Trigonal Hf2IrZn3 from first principles

Hf2IrZn3 was derived from Hf2IrAl3 (R-3m; itself a constructed crystal) by replacing Al by Zn.

How was it computed?
r2SCAN: meta-GGA DFT (our DFT code), gave the structure
HSE06: hybrid DFT (our DFT code), at the r2SCAN geometry
PBEsol: plane-wave DFT (Quantum ESPRESSO), relaxed for itself
MACE-MPA-0: machine-learned potential, relaxed for itself

Computing times, on virtual CPUs of a shared Intel Xeon server
Method | k-points | One run
r2SCAN (our DFT code) | 10×10×10 | 87 s on 4 CPUs
r2SCAN (GPAW) | 10×10×10 | not given
PBEsol (Quantum ESPRESSO) | 10×10×10 | not given
HSE06 (our DFT code) | 8×8×8 | 2.1 min on 16 CPUs
MACE-MPA-0 | n/a | under 1 s on 1 CPU
One run is the wall time to compute the 6-atom cell from scratch, at fixed geometry with those k-points, plus any analysis of its bands, orbitals and charges, which differs between methods.

HSE06 tends to make a metal's bands too wide and its moments too large, so a GGA is often nearer to measurement. The density of states is a broadened average over interpolated bands, and can be 20% or more from the value at the Fermi level itself.

Where are the atoms?
The crystal is trigonal, R-3m (No. 166, hexagonal axes), with a = 5.085 Å, c = 12.835 Å. Its sites are Zn 9d (0, 1/2, 1/2); Hf 6c (0, 0, 0.3745); Ir 3a (0, 0, 0).

What does the calculation predict?
Property | r2SCAN | HSE06 | PBEsol | MACE-MPA-0
Formation energy (eV/atom) | −0.432 | n/a | −0.402 | −0.368
Volume per atom (Å³) | 15.97 | n/a | 15.65 | 16.29
Bulk modulus (GPa) | n/a | n/a | n/a | 142
Density of states at E_F (states/eV per atom) | 0.97 | 0.82 | 0.99 | n/a

It has no band gap in r2SCAN. It has none in HSE06 either.

What is known of its stability?
At 0 K, MACE-MPA-0 finds no imaginary vibration in a supercell of 48 atoms.